Relaxed point defects in Si (Fd-3m)

Each is one defect in a periodic cell, named by the atoms that it adds and removes. Nearby atoms may have rearranged, and its site needn't be the most stable one. Unless it was free, the lattice is the bulk crystal's, which may come from another functional.

Al in place of one Si atom (AlSi127, charge -1), relaxed in r2SCAN:
128
Lattice="10.8886 -10.8886 0 10.8886 0 10.8886 0 -10.8886 10.8886" pbc="T T T"
Si 7.478 -6.116 2.038
Si 4.772 -3.411 2.038
Si 10.175 -8.812 2.071
Si 2.077 -0.715 2.071
Si 11.589 -12.939 3.413
Si 8.839 -10.189 3.412
Si 6.124 -7.486 3.405
Si 3.403 -4.765 3.404
Si 10.21 -11.567 4.75
Si 7.479 -8.851 4.77
Si 12.93 -8.848 4.751
Si 4.763 -6.126 4.765
Si 10.213 -6.116 4.77
Si 2.038 -3.411 4.771
Si 7.488 -3.401 4.764
Si 4.772 -0.676 4.77
Si 11.575 -15.652 6.126
Si 8.852 -12.926 6.12
Si 14.292 -12.93 6.127
Si 6.125 -10.202 6.126
Si 11.57 -10.208 6.117
Si 3.402 -7.488 6.127
Si 8.847 -7.485 6.127
Si 6.125 -4.764 6.129
Si 10.208 -14.293 7.481
Si 7.484 -11.57 7.48
Si 12.929 -11.566 7.483
Si 4.77 -8.853 7.479
Si 10.211 -8.849 7.483
Si 15.656 -8.846 7.481
Si 2.036 -6.119 7.479
Si 7.488 -6.126 7.49
Si 12.932 -6.122 7.481
Si 4.763 -3.401 7.49
Si 10.214 -3.408 7.479
Si 7.481 -0.675 7.479
Si 11.586 -18.365 8.839
Si 8.85 -15.654 8.849
Si 6.123 -12.927 8.849
Si 11.569 -12.931 8.845
Si 3.412 -10.192 8.839
Si 8.846 -10.208 8.845
Si 14.293 -10.207 8.845
Si 11.571 -7.485 8.845
Si 14.29 -15.654 8.85
Si 17.015 -12.929 8.85
Si 6.123 -7.488 8.85
Si 8.849 -4.763 8.85
Si 10.207 -17.022 10.206
Si 7.484 -14.293 10.205
Si 12.927 -14.292 10.21
Si 4.755 -11.57 10.206
Si 10.208 -11.569 10.206
Si 15.654 -11.565 10.21
Si 7.485 -8.85 10.21
Si 2.07 -8.818 10.175
Si 12.932 -8.846 10.206
Si 18.385 -8.845 10.207
Si 4.769 -6.119 10.213
Si 10.212 -6.124 10.209
Si 15.656 -6.122 10.205
Si 7.481 -3.408 10.213
Si 12.932 -3.393 10.206
Si 10.18 -0.709 10.173
Al 11.569 -21.098 11.576
Si 8.836 -18.362 11.587
Si 14.298 -18.368 11.551
Si 6.125 -15.652 11.574
Si 11.569 -15.661 11.569
Si 17.014 -15.652 11.562
Si 3.415 -12.942 11.587
Si 8.846 -12.932 11.57
Si 14.293 -12.931 11.57
Si 19.73 -12.936 11.55
Si 6.116 -10.208 11.569
Si 11.57 -10.208 11.569
Si 17.022 -10.207 11.568
Si 8.846 -7.484 11.57
Si 14.294 -7.483 11.569
Si 11.57 -4.756 11.568
Si 12.929 -17.025 12.927
Si 10.211 -14.293 12.925
Si 15.656 -14.293 12.929
Si 7.484 -11.566 12.925
Si 12.932 -11.569 12.93
Si 18.388 -11.566 12.926
Si 4.752 -8.848 12.927
Si 10.208 -8.846 12.93
Si 15.655 -8.848 12.926
Si 7.484 -6.121 12.929
Si 12.929 -6.122 12.926
Si 10.211 -3.39 12.927
Si 14.301 -21.115 14.301
Si 11.551 -18.364 14.301
Si 17.011 -18.378 14.286
Si 8.847 -15.65 14.293
Si 14.288 -15.655 14.286
Si 19.741 -15.648 14.286
Si 6.127 -12.93 14.292
Si 11.569 -12.932 14.293
Si 17.019 -12.925 14.286
Si 8.846 -10.208 14.292
Si 14.294 -10.207 14.293
Si 11.57 -7.484 14.293
Si 15.652 -17.014 15.648
Si 18.377 -14.289 15.648
Si 12.931 -14.294 15.652
Si 10.212 -11.566 15.652
Si 15.657 -11.569 15.652
Si 7.483 -8.846 15.652
Si 12.928 -8.85 15.653
Si 10.208 -6.121 15.652
Si 17.014 -21.103 17.014
Si 14.288 -18.378 17.009
Si 19.739 -18.377 17.014
Si 11.564 -15.652 17.014
Si 17.014 -15.652 17.01
Si 8.849 -12.928 17.015
Si 14.289 -12.927 17.014
Si 11.569 -10.208 17.022
Si 18.376 -17.013 18.371
Si 15.653 -14.29 18.371
Si 12.931 -11.569 18.383
Si 10.208 -8.846 18.383
Si 19.727 -21.113 19.727
Si 17.017 -18.377 19.737
Si 14.29 -15.65 19.737
Si 11.554 -12.939 19.727

Al in place of one Si atom (AlSi127, atomic moments summing to 0.5 μB), relaxed in r2SCAN:
128
Lattice="10.8886 -10.8886 0 10.8886 0 10.8886 0 -10.8886 10.8886" pbc="T T T"
Si 7.485 -6.123 2.042
Si 4.765 -3.404 2.042
Si 10.175 -8.813 2.092
Si 2.076 -0.714 2.092
Si 11.579 -12.94 3.413
Si 8.837 -10.198 3.413
Si 6.123 -7.487 3.4
Si 3.401 -4.766 3.4
Si 10.209 -11.568 4.764
Si 7.478 -8.848 4.774
Si 12.931 -8.846 4.764
Si 4.76 -6.129 4.767
Si 10.209 -6.116 4.773
Si 2.04 -3.411 4.774
Si 7.489 -3.399 4.767
Si 4.772 -0.679 4.773
Si 11.574 -15.651 6.124
Si 8.849 -12.927 6.124
Si 14.294 -12.932 6.124
Si 6.126 -10.202 6.124
Si 11.569 -10.208 6.122
Si 3.399 -7.49 6.124
Si 8.845 -7.483 6.124
Si 6.124 -4.764 6.12
Si 10.208 -14.294 7.486
Si 7.483 -11.569 7.486
Si 12.931 -11.569 7.487
Si 4.769 -8.851 7.482
Si 10.208 -8.846 7.487
Si 15.656 -8.846 7.486
Si 2.037 -6.12 7.482
Si 7.485 -6.123 7.492
Si 12.931 -6.121 7.486
Si 4.765 -3.404 7.492
Si 10.212 -3.408 7.481
Si 7.48 -0.677 7.481
Si 11.585 -18.367 8.835
Si 8.849 -15.654 8.848
Si 14.29 -15.654 8.847
Si 6.123 -12.928 8.848
Si 11.569 -12.931 8.845
Si 17.015 -12.929 8.847
Si 3.41 -10.192 8.835
Si 8.846 -10.208 8.845
Si 14.292 -10.207 8.844
Si 6.123 -7.487 8.847
Si 11.57 -7.485 8.844
Si 8.848 -4.762 8.847
Si 10.214 -17.019 10.208
Si 7.485 -14.293 10.21
Si 12.929 -14.291 10.21
Si 4.758 -11.563 10.208
Si 10.207 -11.57 10.209
Si 15.651 -11.568 10.21
Si 18.382 -8.852 10.208
Si 2.073 -8.815 10.181
Si 7.486 -8.848 10.21
Si 12.931 -8.846 10.208
Si 4.77 -6.119 10.215
Si 10.209 -6.126 10.21
Si 15.654 -6.123 10.21
Si 7.479 -3.41 10.215
Si 12.925 -3.395 10.208
Si 10.176 -0.712 10.18
Al 11.568 -21.097 11.564
Si 8.846 -18.372 11.571
Si 14.3 -18.365 11.553
Si 6.125 -15.652 11.57
Si 11.572 -15.657 11.568
Si 17.013 -15.653 11.562
Si 3.405 -12.931 11.571
Si 8.846 -12.931 11.57
Si 14.293 -12.932 11.57
Si 19.726 -12.94 11.552
Si 6.12 -10.205 11.568
Si 11.569 -10.208 11.568
Si 17.018 -10.211 11.567
Si 8.845 -7.484 11.569
Si 14.292 -7.485 11.569
Si 11.566 -4.759 11.567
Si 12.932 -17.02 12.93
Si 10.211 -14.292 12.928
Si 15.656 -14.293 12.932
Si 7.485 -11.565 12.928
Si 12.931 -11.569 12.931
Si 18.383 -11.57 12.929
Si 4.757 -8.845 12.93
Si 10.208 -8.847 12.931
Si 15.654 -8.85 12.927
Si 7.483 -6.121 12.932
Si 12.927 -6.123 12.927
Si 10.207 -3.395 12.929
Si 14.302 -21.106 14.301
Si 11.56 -18.364 14.301
Si 17.012 -18.376 14.289
Si 8.847 -15.65 14.288
Si 14.289 -15.654 14.288
Si 19.738 -15.65 14.288
Si 6.126 -12.929 14.288
Si 11.569 -12.932 14.291
Si 17.016 -12.927 14.288
Si 8.845 -10.207 14.291
Si 14.294 -10.208 14.29
Si 11.569 -7.484 14.29
Si 15.651 -17.014 15.653
Si 12.93 -14.293 15.655
Si 18.377 -14.289 15.652
Si 10.212 -11.565 15.652
Si 15.656 -11.568 15.656
Si 12.927 -8.85 15.651
Si 7.484 -8.847 15.656
Si 10.209 -6.122 15.655
Si 17.012 -21.102 17.012
Si 14.29 -18.376 17.013
Si 19.737 -18.375 17.013
Si 11.564 -15.654 17.012
Si 17.014 -15.652 17.009
Si 8.85 -12.927 17.012
Si 14.291 -12.929 17.013
Si 11.569 -10.208 17.017
Si 18.374 -17.012 18.376
Si 15.653 -14.291 18.376
Si 12.93 -11.569 18.382
Si 10.208 -8.847 18.382
Si 19.728 -21.113 19.723
Si 17.016 -18.377 19.738
Si 14.289 -15.649 19.738
Si 11.552 -12.938 19.723

Cr in place of one Si atom (CrSi53, charge +2), loosely relaxed in r2SCAN:
54
Lattice="8.1664 -8.1664 0 8.1664 0 8.1664 0 -8.1664 8.1664" pbc="T T T"
Si 7.442 -6.049 2.071
Si 4.764 -3.398 2.064
Si 2.116 -0.724 2.075
Si 8.843 -10.222 3.414
Si 6.108 -7.488 3.412
Si 3.397 -4.769 3.405
Si 7.502 -8.828 4.754
Si 4.751 -6.122 4.786
Si 10.208 -6.126 4.768
Si 2.042 -3.415 4.784
Si 7.478 -3.395 4.778
Si 4.774 -0.688 4.781
Si 8.825 -12.942 6.127
Si 6.131 -10.198 6.083
Si 11.565 -10.205 6.122
Si 3.388 -7.504 6.128
Si 8.851 -7.483 6.116
Si 6.128 -4.764 6.124
Si 7.507 -0.667 7.407
Si 7.485 -11.546 7.473
Si 4.784 -8.845 7.475
Si 10.207 -8.842 7.493
Si 1.954 -6.203 7.516
Si 7.49 -6.128 7.49
Si 12.916 -6.118 7.479
Si 4.761 -3.403 7.483
Si 10.217 -3.423 7.477
Si 6.106 -12.901 8.804
Si 11.551 -12.95 8.831
Si 3.426 -10.225 8.802
Si 8.844 -10.203 8.833
Si 14.309 -10.193 8.833
Si 6.13 -7.488 8.834
Si 11.564 -7.478 8.833
Si 8.852 -4.769 8.831
Cr 8.787 -15.715 8.978
Si 10.208 -11.563 10.198
Si 7.487 -8.846 10.209
Si 12.934 -8.833 10.201
Si 4.771 -6.124 10.2
Si 10.208 -6.122 10.217
Si 7.503 -3.396 10.2
Si 14.295 -12.916 11.538
Si 11.581 -10.207 11.54
Si 11.598 -15.629 11.586
Si 8.871 -12.904 11.583
Si 6.136 -10.197 11.568
Si 8.845 -7.487 11.551
Si 12.932 -11.567 12.916
Si 10.22 -8.846 12.911
Si 7.487 -6.11 12.91
Si 14.289 -15.612 14.274
Si 11.576 -12.929 14.27
Si 8.889 -10.216 14.272

Cr in place of one Si atom (CrSi53, atomic moments summing to 2.1 μB), relaxed in r2SCAN:
54
Lattice="8.1664 -8.1664 0 8.1664 0 8.1664 0 -8.1664 8.1664" pbc="T T T"
Si 7.42 -6.048 2.098
Si 4.764 -3.402 2.05
Si 2.116 -0.749 2.098
Si 8.839 -10.229 3.417
Si 6.102 -7.49 3.416
Si 3.395 -4.772 3.403
Si 7.489 -8.841 4.753
Si 4.749 -6.125 4.775
Si 10.209 -6.125 4.754
Si 2.042 -3.418 4.774
Si 7.486 -3.389 4.773
Si 4.778 -0.681 4.772
Si 8.837 -12.939 6.127
Si 6.125 -10.205 6.11
Si 11.568 -10.207 6.124
Si 3.392 -7.491 6.128
Si 8.849 -7.484 6.12
Si 6.124 -4.764 6.125
Si 7.487 -11.56 7.469
Si 4.771 -8.844 7.47
Si 10.209 -8.844 7.478
Si 2.018 -6.145 7.477
Si 7.488 -6.125 7.476
Si 12.927 -6.124 7.471
Si 4.761 -3.403 7.477
Si 10.21 -3.408 7.471
Si 7.499 -0.669 7.46
Si 6.11 -12.911 8.822
Si 11.561 -12.938 8.82
Si 3.421 -10.223 8.821
Si 8.848 -10.207 8.841
Si 14.296 -10.204 8.819
Si 6.125 -7.484 8.842
Si 11.572 -7.483 8.841
Si 8.848 -4.761 8.84
Cr 8.834 -15.665 8.977
Si 10.216 -11.569 10.188
Si 7.49 -8.843 10.195
Si 12.938 -8.847 10.187
Si 4.761 -6.119 10.188
Si 10.205 -6.126 10.194
Si 7.485 -3.396 10.188
Si 11.594 -15.641 11.582
Si 8.862 -12.904 11.582
Si 14.291 -12.926 11.55
Si 6.134 -10.2 11.568
Si 11.575 -10.206 11.551
Si 8.847 -7.484 11.564
Si 12.932 -11.567 12.909
Si 10.216 -8.848 12.911
Si 7.483 -6.117 12.911
Si 14.3 -15.641 14.287
Si 11.572 -12.929 14.278
Si 8.862 -10.201 14.287

Cr in place of one Si atom (CrSi53, charge -2, atomic moments summing to 2.9 μB), relaxed in r2SCAN:
54
Lattice="8.1664 -8.1664 0 8.1664 0 8.1664 0 -8.1664 8.1664" pbc="T T T"
Si 4.763 -3.403 2.017
Si 7.513 -6.146 2.087
Si 2.024 -0.649 2.086
Si 8.867 -10.2 3.41
Si 6.13 -7.466 3.412
Si 3.406 -4.759 3.411
Si 7.486 -8.846 4.752
Si 4.757 -6.137 4.761
Si 10.215 -6.119 4.755
Si 2.028 -3.408 4.761
Si 7.498 -3.399 4.759
Si 4.768 -0.67 4.758
Si 8.884 -12.938 6.123
Si 6.128 -10.205 6.133
Si 11.58 -10.22 6.124
Si 8.849 -7.483 6.124
Si 3.395 -7.449 6.123
Si 6.112 -4.754 6.124
Si 7.457 -0.704 7.447
Si 7.492 -11.59 7.474
Si 10.214 -8.85 7.479
Si 4.743 -8.841 7.473
Si 2.058 -6.113 7.467
Si 7.482 -6.118 7.48
Si 12.955 -6.128 7.473
Si 4.762 -3.405 7.509
Si 10.205 -3.378 7.473
Cr 8.832 -15.665 8.827
Si 11.56 -12.941 8.806
Si 8.848 -10.219 8.846
Si 14.299 -10.197 8.806
Si 6.114 -7.486 8.846
Si 11.582 -7.484 8.845
Si 8.849 -4.75 8.845
Si 6.154 -12.959 8.869
Si 3.374 -10.177 8.868
Si 10.213 -11.591 10.198
Si 7.485 -8.848 10.201
Si 12.958 -8.845 10.197
Si 4.743 -6.12 10.198
Si 10.212 -6.121 10.201
Si 7.487 -3.374 10.196
Si 11.57 -15.664 11.58
Si 8.835 -12.932 11.579
Si 14.299 -12.931 11.555
Si 6.121 -10.213 11.574
Si 11.568 -10.2 11.555
Si 8.848 -7.485 11.574
Si 12.934 -11.565 12.919
Si 10.213 -8.847 12.935
Si 7.485 -6.12 12.935
Si 14.294 -15.684 14.28
Si 11.573 -12.926 14.301
Si 8.815 -10.203 14.282

Cr in place of one Si atom (CrSi53, charge -1, atomic moments summing to 2.5 μB), relaxed in r2SCAN:
54
Lattice="8.1664 -8.1664 0 8.1664 0 8.1664 0 -8.1664 8.1664" pbc="T T T"
Si 7.474 -6.13 2.033
Si 4.765 -3.401 2.032
Si 2.035 -0.69 2.031
Si 8.855 -10.209 3.393
Si 6.121 -7.475 3.393
Si 3.404 -4.762 3.408
Si 7.486 -8.845 4.738
Si 10.208 -6.127 4.739
Si 4.767 -6.132 4.757
Si 2.033 -3.4 4.758
Si 7.495 -3.402 4.762
Si 4.763 -0.672 4.761
Si 8.878 -12.924 6.136
Si 6.13 -10.202 6.118
Si 11.57 -10.21 6.123
Si 3.412 -7.453 6.134
Si 8.846 -7.486 6.112
Si 6.122 -4.762 6.123
Si 7.492 -11.567 7.474
Si 4.766 -8.84 7.473
Si 10.207 -8.844 7.477
Si 7.488 -6.126 7.476
Si 12.928 -6.127 7.475
Si 2.123 -6.048 7.483
Si 4.764 -3.401 7.482
Si 10.206 -3.404 7.476
Si 7.422 -0.742 7.518
Cr 8.856 -15.639 8.774
Si 6.127 -12.931 8.836
Si 11.602 -12.898 8.837
Si 3.401 -10.204 8.836
Si 8.849 -10.208 8.85
Si 14.258 -10.241 8.844
Si 11.568 -7.486 8.85
Si 8.844 -4.764 8.849
Si 6.126 -7.484 8.85
Si 10.216 -11.569 10.203
Si 12.929 -8.852 10.204
Si 7.49 -8.843 10.209
Si 4.763 -6.118 10.202
Si 10.206 -6.125 10.208
Si 7.48 -3.403 10.205
Si 11.567 -15.663 11.554
Si 8.839 -12.934 11.554
Si 14.301 -12.942 11.58
Si 6.126 -10.207 11.574
Si 11.559 -10.198 11.58
Si 8.848 -7.485 11.587
Si 12.931 -11.569 12.923
Si 10.208 -8.839 12.957
Si 7.493 -6.126 12.957
Si 14.293 -15.674 14.31
Si 11.563 -12.936 14.283
Si 8.827 -10.204 14.311

Cr in place of one Si atom (CrSi53, charge +1, atomic moments summing to 2.7 μB), relaxed in r2SCAN:
54
Lattice="8.1664 -8.1664 0 8.1664 0 8.1664 0 -8.1664 8.1664" pbc="T T T"
Si 7.355 -5.986 2.122
Si 4.765 -3.402 2.065
Si 2.179 -0.812 2.121
Si 8.837 -10.239 3.405
Si 6.092 -7.491 3.406
Si 3.39 -4.776 3.393
Si 7.492 -8.838 4.746
Si 10.206 -6.128 4.748
Si 4.739 -6.12 4.789
Si 2.046 -3.427 4.788
Si 7.482 -3.38 4.787
Si 4.788 -0.684 4.786
Si 8.836 -12.951 6.131
Si 6.128 -10.202 6.091
Si 11.572 -10.211 6.118
Si 3.379 -7.493 6.133
Si 8.849 -7.484 6.107
Si 6.121 -4.76 6.119
Si 7.49 -11.549 7.461
Si 4.781 -8.842 7.461
Si 10.208 -8.844 7.474
Si 2 -6.162 7.513
Si 7.489 -6.125 7.473
Si 12.916 -6.126 7.463
Si 4.761 -3.404 7.489
Si 10.209 -3.42 7.462
Si 7.517 -0.653 7.496
Si 6.092 -12.893 8.784
Si 11.557 -12.941 8.82
Si 3.439 -10.242 8.785
Si 8.848 -10.203 8.83
Si 14.299 -10.201 8.818
Si 6.129 -7.485 8.83
Si 11.568 -7.484 8.83
Si 8.847 -4.765 8.83
Cr 8.834 -15.664 9.082
Si 10.216 -11.559 10.185
Si 7.492 -8.84 10.193
Si 12.929 -8.848 10.185
Si 4.771 -6.119 10.185
Si 10.203 -6.128 10.192
Si 7.483 -3.406 10.186
Si 14.292 -12.928 11.548
Si 11.573 -10.204 11.548
Si 11.604 -15.639 11.571
Si 8.864 -12.896 11.57
Si 6.14 -10.194 11.56
Si 8.848 -7.485 11.557
Si 12.933 -11.566 12.905
Si 10.214 -8.846 12.913
Si 7.485 -6.12 12.912
Si 14.312 -15.64 14.293
Si 11.571 -12.931 14.258
Si 8.864 -10.189 14.292

Co in place of one Si atom (CoSi53, charge -1), loosely relaxed in r2SCAN:
54
Lattice="8.1664 -8.1664 0 8.1664 0 8.1664 0 -8.1664 8.1664" pbc="T T T"
Si 7.642 -6.3 1.853
Si 1.872 -0.517 1.853
Si 4.766 -3.4 2.021
Si 8.859 -10.162 3.331
Si 6.168 -7.473 3.333
Si 3.411 -4.755 3.399
Si 7.485 -8.848 4.727
Si 4.788 -6.129 4.731
Si 10.208 -6.125 4.73
Si 2.035 -3.382 4.734
Si 7.494 -3.413 4.744
Si 4.748 -0.673 4.741
Si 6.139 -10.195 6.121
Si 11.566 -10.206 6.113
Si 8.845 -7.486 6.105
Si 6.128 -4.766 6.113
Si 8.899 -12.931 6.172
Si 3.411 -7.431 6.168
Si 7.499 -11.56 7.478
Si 4.776 -8.835 7.477
Si 10.205 -8.844 7.475
Si 7.489 -6.127 7.475
Si 12.916 -6.13 7.481
Si 4.763 -3.404 7.462
Si 10.202 -3.413 7.482
Si 2.101 -6.08 7.649
Si 7.44 -0.712 7.699
Co 8.853 -15.643 8.582
Si 6.163 -12.966 8.819
Si 3.368 -10.168 8.82
Si 11.632 -12.868 8.873
Si 14.222 -10.276 8.879
Si 8.853 -10.2 8.859
Si 6.134 -7.48 8.859
Si 11.56 -7.493 8.859
Si 8.841 -4.77 8.859
Si 10.221 -11.55 10.224
Si 12.907 -8.863 10.228
Si 7.495 -8.838 10.223
Si 4.784 -6.111 10.223
Si 10.201 -6.131 10.222
Si 7.469 -3.425 10.227
Si 11.524 -15.663 11.5
Si 8.837 -12.978 11.5
Si 14.309 -12.953 11.626
Si 6.119 -10.213 11.568
Si 11.545 -10.191 11.626
Si 8.848 -7.485 11.615
Si 12.931 -11.568 12.947
Si 10.197 -8.828 13.007
Si 7.502 -6.139 13.006
Si 11.556 -12.941 14.285
Si 14.295 -15.693 14.351
Si 8.808 -10.195 14.355

Co in place of one Si atom (CoSi53, charge +1), loosely relaxed in r2SCAN:
54
Lattice="8.1664 -8.1664 0 8.1664 0 8.1664 0 -8.1664 8.1664" pbc="T T T"
Si 7.506 -6.129 2.015
Si 2.04 -0.655 2.014
Si 4.772 -3.395 2.082
Si 8.835 -10.201 3.403
Si 6.129 -7.494 3.405
Si 3.402 -4.765 3.418
Si 7.499 -8.831 4.768
Si 4.761 -6.109 4.788
Si 10.214 -6.121 4.77
Si 2.059 -3.403 4.788
Si 7.481 -3.385 4.788
Si 4.782 -0.683 4.788
Si 6.136 -10.197 6.117
Si 11.575 -10.198 6.143
Si 8.856 -7.477 6.134
Si 6.132 -4.759 6.142
Si 8.828 -12.946 6.152
Si 3.387 -7.502 6.153
Si 7.495 -11.545 7.486
Si 4.788 -8.837 7.485
Si 10.213 -8.835 7.493
Si 7.498 -6.118 7.492
Si 12.922 -6.114 7.487
Si 4.772 -3.394 7.492
Si 10.218 -3.41 7.488
Si 1.964 -6.204 7.573
Si 7.574 -0.589 7.563
Si 6.126 -12.912 8.818
Si 11.556 -12.943 8.846
Si 3.421 -10.206 8.818
Si 14.319 -10.179 8.848
Co 8.849 -15.65 8.939
Si 8.856 -10.196 8.854
Si 6.138 -7.477 8.855
Si 11.572 -7.476 8.856
Si 8.855 -4.759 8.855
Si 10.222 -11.557 10.201
Si 7.5 -8.835 10.21
Si 12.936 -8.838 10.203
Si 4.777 -6.112 10.201
Si 10.213 -6.118 10.213
Si 7.493 -3.395 10.202
Si 11.584 -15.623 11.571
Si 8.879 -12.917 11.57
Si 14.295 -12.914 11.567
Si 6.143 -10.189 11.581
Si 11.584 -10.204 11.567
Si 8.855 -7.477 11.576
Si 12.94 -11.559 12.928
Si 10.223 -8.839 12.921
Si 7.492 -6.111 12.921
Si 14.319 -15.613 14.314
Si 11.578 -12.921 14.283
Si 8.888 -10.178 14.314

Co in place of one Si atom (CoSi53, charge -2, atomic moments summing to 0.7 μB), loosely relaxed in r2SCAN:
54
Lattice="8.1664 -8.1664 0 8.1664 0 8.1664 0 -8.1664 8.1664" pbc="T T T"
Si 7.694 -6.345 1.925
Si 1.838 -0.47 1.923
Si 4.767 -3.406 1.999
Si 8.871 -10.158 3.361
Si 6.177 -7.472 3.365
Si 3.421 -4.755 3.4
Si 4.787 -6.137 4.736
Si 2.039 -3.388 4.735
Si 7.5 -3.421 4.739
Si 4.752 -0.678 4.737
Si 7.484 -8.858 4.758
Si 10.222 -6.119 4.762
Si 8.91 -12.938 6.145
Si 6.134 -10.21 6.145
Si 11.581 -10.22 6.118
Si 8.852 -7.49 6.126
Si 3.408 -7.435 6.142
Si 6.122 -4.76 6.116
Si 7.506 -11.59 7.481
Si 10.218 -8.856 7.483
Si 4.756 -8.836 7.479
Si 7.486 -6.122 7.482
Si 12.949 -6.141 7.478
Si 4.77 -3.406 7.494
Si 10.198 -3.39 7.48
Si 2.062 -6.126 7.585
Si 7.489 -0.673 7.61
Co 8.859 -15.646 8.632
Si 11.596 -12.913 8.838
Si 14.274 -10.229 8.838
Si 3.333 -10.136 8.849
Si 6.202 -13.01 8.851
Si 8.857 -10.219 8.857
Si 6.127 -7.485 8.858
Si 11.579 -7.494 8.858
Si 8.847 -4.762 8.859
Si 10.223 -11.581 10.22
Si 7.494 -8.85 10.215
Si 12.941 -8.86 10.22
Si 4.763 -6.117 10.219
Si 10.212 -6.13 10.216
Si 7.481 -3.395 10.218
Si 11.525 -15.67 11.532
Si 8.836 -12.988 11.53
Si 14.311 -12.945 11.595
Si 6.117 -10.225 11.565
Si 11.562 -10.202 11.597
Si 8.851 -7.489 11.598
Si 12.938 -11.573 12.943
Si 10.207 -8.844 12.976
Si 7.497 -6.134 12.979
Si 14.299 -15.711 14.313
Si 11.573 -12.933 14.312
Si 8.798 -10.202 14.317

Co in place of one Si atom (CoSi53, atomic moments summing to 0.8 μB), loosely relaxed in r2SCAN:
54
Lattice="8.1664 -8.1664 0 8.1664 0 8.1664 0 -8.1664 8.1664" pbc="T T T"
Si 7.546 -6.191 1.965
Si 1.98 -0.614 1.965
Si 4.773 -3.393 2.059
Si 8.848 -10.187 3.381
Si 6.142 -7.483 3.383
Si 3.41 -4.755 3.415
Si 7.495 -8.837 4.755
Si 4.778 -6.115 4.767
Si 10.214 -6.119 4.755
Si 2.051 -3.39 4.769
Si 7.493 -3.394 4.774
Si 4.769 -0.672 4.773
Si 6.139 -10.194 6.124
Si 11.576 -10.199 6.133
Si 8.854 -7.478 6.125
Si 6.134 -4.756 6.133
Si 8.872 -12.932 6.164
Si 3.405 -7.457 6.162
Si 7.504 -11.548 7.485
Si 4.786 -8.828 7.483
Si 10.214 -8.837 7.488
Si 7.496 -6.118 7.488
Si 12.922 -6.121 7.487
Si 4.773 -3.393 7.485
Si 10.212 -3.409 7.488
Si 2.043 -6.132 7.604
Si 7.508 -0.651 7.635
Co 8.861 -15.637 8.811
Si 6.141 -12.929 8.817
Si 3.405 -10.19 8.817
Si 11.597 -12.902 8.851
Si 8.859 -10.194 8.863
Si 14.275 -10.222 8.862
Si 6.14 -7.474 8.863
Si 11.57 -7.482 8.863
Si 8.85 -4.762 8.863
Si 10.229 -11.552 10.212
Si 7.501 -8.833 10.222
Si 12.926 -8.849 10.217
Si 4.781 -6.104 10.212
Si 10.212 -6.12 10.222
Si 7.483 -3.405 10.217
Si 11.564 -15.636 11.544
Si 8.864 -12.939 11.542
Si 14.307 -12.932 11.598
Si 6.136 -10.196 11.583
Si 11.567 -10.193 11.598
Si 8.856 -7.476 11.599
Si 12.939 -11.56 12.938
Si 10.215 -8.828 12.969
Si 7.502 -6.12 12.969
Si 14.314 -15.651 14.338
Si 11.571 -12.927 14.287
Si 8.852 -10.18 14.34

V in place of one Si atom (Si53V, charge +1, atomic moments summing to 1.7 μB), loosely relaxed in r2SCAN:
54
Lattice="8.1664 -8.1664 0 8.1664 0 8.1664 0 -8.1664 8.1664" pbc="T T T"
V 8.696 -7.635 1.136
Si 7.327 -5.859 2.147
Si 4.769 -3.396 2.065
Si 2.305 -0.84 2.146
Si 8.842 -10.222 3.36
Si 6.108 -7.488 3.361
Si 3.388 -4.777 3.388
Si 7.509 -8.822 4.717
Si 10.217 -6.119 4.745
Si 4.732 -6.128 4.778
Si 2.039 -3.433 4.779
Si 7.482 -3.372 4.798
Si 4.795 -0.684 4.799
Si 6.144 -10.186 6.072
Si 11.565 -10.222 6.111
Si 8.856 -7.476 6.098
Si 6.111 -4.769 6.11
Si 8.85 -12.981 6.154
Si 3.348 -7.478 6.156
Si 7.51 -11.534 7.434
Si 4.796 -8.82 7.435
Si 10.211 -8.841 7.459
Si 7.492 -6.122 7.459
Si 12.919 -6.127 7.451
Si 4.722 -3.445 7.479
Si 10.207 -3.417 7.451
Si 7.496 -0.674 7.507
Si 1.918 -6.244 7.617
Si 6.084 -12.857 8.748
Si 3.474 -10.249 8.748
Si 11.524 -12.973 8.814
Si 8.855 -10.195 8.828
Si 14.265 -10.236 8.781
Si 6.137 -7.477 8.828
Si 11.569 -7.483 8.823
Si 8.85 -4.765 8.824
Si 10.23 -11.549 10.175
Si 12.929 -8.86 10.159
Si 7.499 -8.834 10.188
Si 4.781 -6.104 10.175
Si 10.203 -6.131 10.183
Si 7.472 -3.405 10.159
Si 11.641 -15.62 11.589
Si 8.884 -12.86 11.589
Si 14.308 -12.928 11.55
Si 6.145 -10.188 11.564
Si 11.573 -10.19 11.551
Si 8.85 -7.481 11.563
Si 12.946 -11.554 12.889
Si 10.211 -8.84 12.921
Si 7.49 -6.122 12.922
Si 14.321 -15.65 14.303
Si 11.584 -12.917 14.253
Si 8.853 -10.18 14.301
